Relaxed structures from a DFT study of HCOOH adsorbed on fluorinated monoclinic HfO2(001), with 7.6 bridging F per nm²

They can include metastable forms and reference structures, such as a clean host or a free molecule. Learned potentials proposed many of the starting structures, and made any amorphous part.

A slab (CF16H2Hf32O58), relaxed in r2SCAN+rVV10 with the first 28 atoms held:
109
Lattice="10.179 0 0 0 10.3684 0 0 0 27" pbc="T T F"
F 4.031 1.17 5
F 9.121 1.17 5
F 4.032 6.354 5
F 9.121 6.354 5
O 4.256 3.743 5.235
O 9.346 3.743 5.235
O 4.256 8.927 5.235
O 9.346 8.927 5.235
F 1.398 0.967 5.609
F 6.487 0.967 5.609
F 1.398 6.151 5.609
F 6.488 6.151 5.609
Hf 3.034 4.912 6.149
Hf 8.123 4.912 6.149
Hf 3.034 10.096 6.149
Hf 8.123 10.096 6.149
Hf 0.001 2.387 6.374
Hf 5.09 2.387 6.374
Hf 0.001 7.572 6.374
Hf 5.09 7.572 6.374
O 1.676 3.53 6.748
O 6.765 3.53 6.748
O 1.676 8.714 6.748
O 6.765 8.714 6.748
O 3.606 1.24 7.465
O 8.695 1.24 7.466
O 3.606 6.424 7.466
O 8.695 6.424 7.465
O 4.037 3.889 7.768
O 9.127 3.887 7.768
O 4.041 9.073 7.769
O 9.123 9.074 7.776
O 0.85 1.598 8.265
O 5.945 1.596 8.265
O 0.854 6.781 8.261
O 5.941 6.785 8.263
Hf 2.46 2.772 8.66
Hf 7.551 2.775 8.666
Hf 2.462 7.957 8.663
Hf 7.544 7.963 8.67
Hf 4.719 0.222 9.118
Hf 9.795 0.227 9.117
Hf 4.704 5.412 9.11
Hf 9.796 5.41 9.109
O 1.265 4.212 9.449
O 6.358 4.22 9.444
O 1.273 9.407 9.44
O 6.367 9.403 9.469
O 3.144 1.324 10.054
O 8.226 1.325 10.069
O 3.139 6.509 10.053
O 8.227 6.511 10.055
O 3.608 3.849 10.338
O 8.704 3.842 10.339
O 3.624 9.028 10.341
O 8.708 9.036 10.365
O 0.389 6.132 10.946
O 5.49 6.143 10.944
O 0.394 0.945 10.957
O 5.487 0.948 10.962
Hf 2.041 4.941 11.284
Hf 7.147 4.955 11.273
Hf 2.05 10.118 11.281
Hf 7.158 10.141 11.325
Hf 4.271 2.392 11.719
Hf 9.378 2.389 11.745
Hf 4.309 7.589 11.733
Hf 9.384 7.587 11.741
O 0.81 3.566 12.135
O 5.892 3.574 12.104
O 0.851 8.708 12.094
O 5.935 8.744 12.138
O 2.688 1.275 12.636
O 2.73 6.459 12.63
O 7.8 6.478 12.641
O 7.791 1.307 12.682
O 3.151 3.924 12.923
O 8.234 3.95 12.906
O 3.172 9.113 12.915
O 8.278 9.141 12.98
O 5.032 1.675 13.628
O 10.177 6.796 13.64
O 10.133 1.667 13.662
O 5.075 6.845 13.664
Hf 1.661 2.767 14.023
Hf 6.715 2.795 13.952
Hf 1.684 7.932 13.992
Hf 6.772 7.963 14.027
Hf 3.72 5.446 14.249
Hf 3.71 0.262 14.251
Hf 8.81 5.439 14.252
Hf 8.833 0.285 14.399
F 0.283 9.309 14.666
F 0.272 4.201 14.792
F 5.379 4.229 14.76
F 5.369 9.413 14.76
O 2.505 1.433 15.183
O 7.364 1.387 15.196
O 2.503 6.601 15.182
O 7.59 6.593 15.185
F 7.836 3.929 15.367
F 2.736 3.992 15.391
F 2.724 9.172 15.377
F 7.794 9.158 15.452
O 9.736 0.729 16.354
H 7.61 1.56 16.548
C 9.243 1.187 17.402
O 8.051 1.621 17.529
H 9.863 1.233 18.302

A slab (CF16H2Hf32O58), relaxed in r2SCAN+rVV10 with the first 28 atoms held:
109
Lattice="10.179 0 0 0 10.3684 0 0 0 27" pbc="T T F"
F 4.031 1.17 5
F 9.121 1.17 5
F 4.032 6.354 5
F 9.121 6.354 5
O 4.256 3.743 5.235
O 9.346 3.743 5.235
O 4.256 8.927 5.235
O 9.346 8.927 5.235
F 1.398 0.967 5.609
F 6.487 0.967 5.609
F 1.398 6.151 5.609
F 6.488 6.151 5.609
Hf 3.034 4.912 6.149
Hf 8.123 4.912 6.149
Hf 3.034 10.096 6.149
Hf 8.123 10.096 6.149
Hf 0.001 2.387 6.374
Hf 5.09 2.387 6.374
Hf 0.001 7.572 6.374
Hf 5.09 7.572 6.374
O 1.676 3.53 6.748
O 6.765 3.53 6.748
O 1.676 8.714 6.748
O 6.765 8.714 6.748
O 3.606 1.24 7.465
O 8.695 1.24 7.466
O 3.606 6.424 7.466
O 8.695 6.424 7.465
O 4.034 3.889 7.776
O 9.129 3.889 7.771
O 4.038 9.072 7.767
O 9.127 9.073 7.767
O 0.852 1.6 8.262
O 5.944 1.596 8.26
O 0.853 6.782 8.268
O 5.942 6.78 8.263
Hf 2.454 2.78 8.672
Hf 7.551 2.773 8.663
Hf 2.462 7.96 8.665
Hf 7.55 7.956 8.661
Hf 4.704 0.228 9.11
Hf 9.796 0.226 9.108
Hf 4.706 5.411 9.114
Hf 9.809 5.405 9.121
O 6.362 4.22 9.445
O 1.269 9.403 9.444
O 6.353 9.397 9.448
O 1.279 4.22 9.469
O 3.138 1.329 10.056
O 8.229 1.323 10.051
O 3.139 6.508 10.061
O 8.232 6.509 10.06
O 8.711 3.843 10.345
O 3.613 9.027 10.338
O 8.699 9.033 10.334
O 3.622 3.854 10.368
O 0.401 0.958 10.943
O 5.48 0.953 10.945
O 0.394 6.127 10.969
O 5.487 6.132 10.952
Hf 7.136 4.937 11.28
Hf 2.074 4.958 11.331
Hf 2.055 10.132 11.279
Hf 7.134 10.133 11.275
Hf 4.295 2.408 11.745
Hf 9.404 2.402 11.732
Hf 4.276 7.566 11.739
Hf 9.37 7.583 11.722
O 5.944 3.528 12.105
O 0.846 3.559 12.138
O 0.8 8.759 12.107
O 5.901 8.751 12.131
O 2.712 1.296 12.64
O 7.822 1.278 12.629
O 2.702 6.495 12.655
O 7.773 6.464 12.654
O 8.268 3.934 12.922
O 3.148 9.131 12.906
O 8.236 9.115 12.912
O 3.189 3.963 12.99
O 5.093 1.606 13.638
O 10.099 6.868 13.646
O 10.164 1.659 13.663
O 5.042 6.853 13.65
Hf 6.771 2.737 13.995
Hf 1.691 2.776 14.024
Hf 1.64 7.96 13.989
Hf 6.729 7.965 13.978
Hf 3.717 0.251 14.249
Hf 8.818 0.256 14.247
Hf 8.813 5.43 14.239
Hf 3.719 5.486 14.443
F 5.383 4.091 14.711
F 0.274 4.232 14.747
F 0.284 9.413 14.776
F 5.376 9.39 14.771
O 2.499 1.406 15.183
O 7.596 1.405 15.185
O 2.285 6.566 15.162
O 7.54 6.576 15.209
F 7.833 3.987 15.393
F 2.76 9.13 15.373
F 7.824 9.136 15.369
F 2.695 3.952 15.454
O 4.639 5.916 16.35
H 6.994 6.218 16.484
C 5.342 5.704 17.343
O 6.599 5.917 17.417
H 4.891 5.322 18.265

A slab (CF16H2Hf32O58), relaxed in r2SCAN+rVV10 with the first 28 atoms held:
109
Lattice="10.179 0 0 0 10.3684 0 0 0 27" pbc="T T F"
F 4.031 1.17 5
F 9.121 1.17 5
F 4.032 6.354 5
F 9.121 6.354 5
O 4.256 3.743 5.235
O 9.346 3.743 5.235
O 4.256 8.927 5.235
O 9.346 8.927 5.235
F 1.398 0.967 5.609
F 6.487 0.967 5.609
F 1.398 6.151 5.609
F 6.488 6.151 5.609
Hf 3.034 4.912 6.149
Hf 8.123 4.912 6.149
Hf 3.034 10.096 6.149
Hf 8.123 10.096 6.149
Hf 0.001 2.387 6.374
Hf 5.09 2.387 6.374
Hf 0.001 7.572 6.374
Hf 5.09 7.572 6.374
O 1.676 3.53 6.748
O 6.765 3.53 6.748
O 1.676 8.714 6.748
O 6.765 8.714 6.748
O 3.606 1.24 7.465
O 8.695 1.24 7.466
O 3.606 6.424 7.466
O 8.695 6.424 7.465
O 4.034 3.889 7.776
O 9.13 3.889 7.77
O 4.038 9.072 7.768
O 9.127 9.074 7.768
O 0.851 1.601 8.262
O 5.944 1.596 8.261
O 0.855 6.781 8.265
O 5.94 6.782 8.265
Hf 2.455 2.779 8.67
Hf 7.551 2.773 8.663
Hf 2.462 7.959 8.667
Hf 7.549 7.956 8.66
Hf 4.707 0.226 9.109
Hf 9.793 0.228 9.11
Hf 4.706 5.411 9.117
Hf 9.809 5.406 9.117
O 6.363 4.223 9.44
O 1.269 9.405 9.444
O 6.354 9.397 9.449
O 1.278 4.219 9.469
O 3.138 1.327 10.054
O 8.228 1.325 10.053
O 3.137 6.509 10.069
O 8.234 6.509 10.055
O 8.714 3.845 10.341
O 3.615 9.027 10.339
O 8.698 9.033 10.338
O 3.619 3.852 10.365
O 5.479 0.948 10.946
O 0.401 0.959 10.944
O 0.398 6.132 10.962
O 5.484 6.129 10.957
Hf 7.14 4.934 11.281
Hf 2.069 4.957 11.325
Hf 2.058 10.139 11.273
Hf 7.131 10.125 11.284
Hf 4.295 2.403 11.741
Hf 9.399 2.405 11.733
Hf 4.289 7.574 11.745
Hf 9.361 7.576 11.719
O 5.94 3.525 12.094
O 0.845 3.56 12.138
O 0.803 8.759 12.104
O 5.9 8.751 12.135
O 2.711 1.294 12.641
O 7.82 1.275 12.63
O 7.778 6.46 12.636
O 2.702 6.492 12.683
O 8.262 3.929 12.916
O 3.145 9.134 12.906
O 8.241 9.108 12.923
O 3.189 3.957 12.981
O 5.088 1.611 13.64
O 10.122 6.859 13.628
O 10.165 1.661 13.664
O 5.044 6.851 13.662
Hf 6.774 2.748 13.992
Hf 1.683 2.78 14.028
Hf 1.626 7.98 13.952
Hf 6.751 7.952 14.023
Hf 8.81 0.263 14.249
Hf 3.721 0.256 14.252
Hf 8.8 5.446 14.251
Hf 3.744 5.47 14.4
F 5.372 4.124 14.666
F 0.279 4.229 14.76
F 0.289 9.414 14.76
F 5.361 9.384 14.792
O 2.501 1.41 15.185
O 7.593 1.418 15.182
O 2.277 6.574 15.198
O 7.595 6.619 15.183
F 7.813 3.988 15.377
F 2.746 9.114 15.367
F 7.826 9.177 15.391
F 2.705 3.975 15.452
O 4.653 5.919 16.351
H 2.531 6.759 16.543
C 4.166 6.39 17.396
O 2.977 6.83 17.523
H 4.791 6.443 18.293

A slab (CF16H2Hf32O58), relaxed in r2SCAN+rVV10 with the first 28 atoms held:
109
Lattice="10.179 0 0 0 10.3684 0 0 0 27" pbc="T T F"
F 4.031 1.17 5
F 9.121 1.17 5
F 4.032 6.354 5
F 9.121 6.354 5
O 4.256 3.743 5.235
O 9.346 3.743 5.235
O 4.256 8.927 5.235
O 9.346 8.927 5.235
F 1.398 0.967 5.609
F 6.487 0.967 5.609
F 1.398 6.151 5.609
F 6.488 6.151 5.609
Hf 3.034 4.912 6.149
Hf 8.123 4.912 6.149
Hf 3.034 10.096 6.149
Hf 8.123 10.096 6.149
Hf 0.001 2.387 6.374
Hf 5.09 2.387 6.374
Hf 0.001 7.572 6.374
Hf 5.09 7.572 6.374
O 1.676 3.53 6.748
O 6.765 3.53 6.748
O 1.676 8.714 6.748
O 6.765 8.714 6.748
O 3.606 1.24 7.465
O 8.695 1.24 7.466
O 3.606 6.424 7.466
O 8.695 6.424 7.465
O 4.036 3.889 7.77
O 9.132 3.892 7.768
O 4.038 9.074 7.767
O 9.128 9.074 7.769
O 0.851 1.599 8.265
O 5.935 1.611 8.276
O 0.852 6.783 8.268
O 5.934 6.796 8.275
Hf 2.457 2.777 8.666
Hf 7.554 2.777 8.664
Hf 2.463 7.957 8.664
Hf 7.551 7.958 8.665
Hf 4.708 0.224 9.113
Hf 9.794 0.225 9.112
Hf 4.708 5.407 9.113
Hf 9.801 5.41 9.119
O 6.379 4.243 9.424
O 1.269 9.398 9.45
O 6.372 9.416 9.436
O 1.274 4.224 9.458
O 3.139 1.329 10.052
O 8.229 1.324 10.054
O 3.135 6.511 10.063
O 8.227 6.511 10.062
O 8.716 3.844 10.337
O 3.617 3.854 10.344
O 3.619 9.026 10.335
O 8.711 9.027 10.35
O 0.398 0.946 10.95
O 5.461 0.91 10.978
O 0.386 6.131 10.977
O 5.465 6.095 10.972
Hf 7.151 4.947 11.278
Hf 2.061 4.957 11.303
Hf 2.053 10.122 11.279
Hf 7.136 10.112 11.289
Hf 4.299 2.414 11.724
Hf 9.395 2.398 11.724
Hf 4.296 7.577 11.732
Hf 9.369 7.588 11.75
O 5.975 3.497 12.046
O 0.837 3.558 12.123
O 0.819 8.742 12.132
O 5.963 8.662 12.077
O 2.696 1.297 12.629
O 7.819 1.272 12.631
O 2.703 6.478 12.67
O 7.799 6.462 12.662
O 8.274 3.933 12.915
O 3.176 3.959 12.94
O 3.163 9.132 12.905
O 8.241 9.116 12.94
O 5.023 1.74 13.646
O 10.154 1.671 13.662
O 5.03 6.897 13.668
O 10.124 6.869 13.712
Hf 6.787 2.717 13.97
Hf 1.671 2.785 14.013
Hf 1.679 7.953 14.011
Hf 6.717 7.983 14.071
Hf 3.705 0.305 14.22
Hf 8.834 0.242 14.259
Hf 8.795 5.425 14.251
Hf 3.733 5.458 14.33
F 5.552 9.699 14.437
F 5.446 4.197 14.598
F 0.298 4.239 14.761
F 0.369 9.447 14.771
O 2.469 1.428 15.181
O 7.573 1.367 15.17
O 7.443 6.465 15.196
O 2.456 6.615 15.217
F 7.861 3.922 15.381
F 2.756 3.979 15.418
F 7.963 9.084 15.406
F 2.866 9.152 15.374
H 6.088 5.974 15.867
O 5.142 5.96 16.293
O 5.555 8.149 16.273
C 4.909 7.215 16.688
H 4.083 7.307 17.397
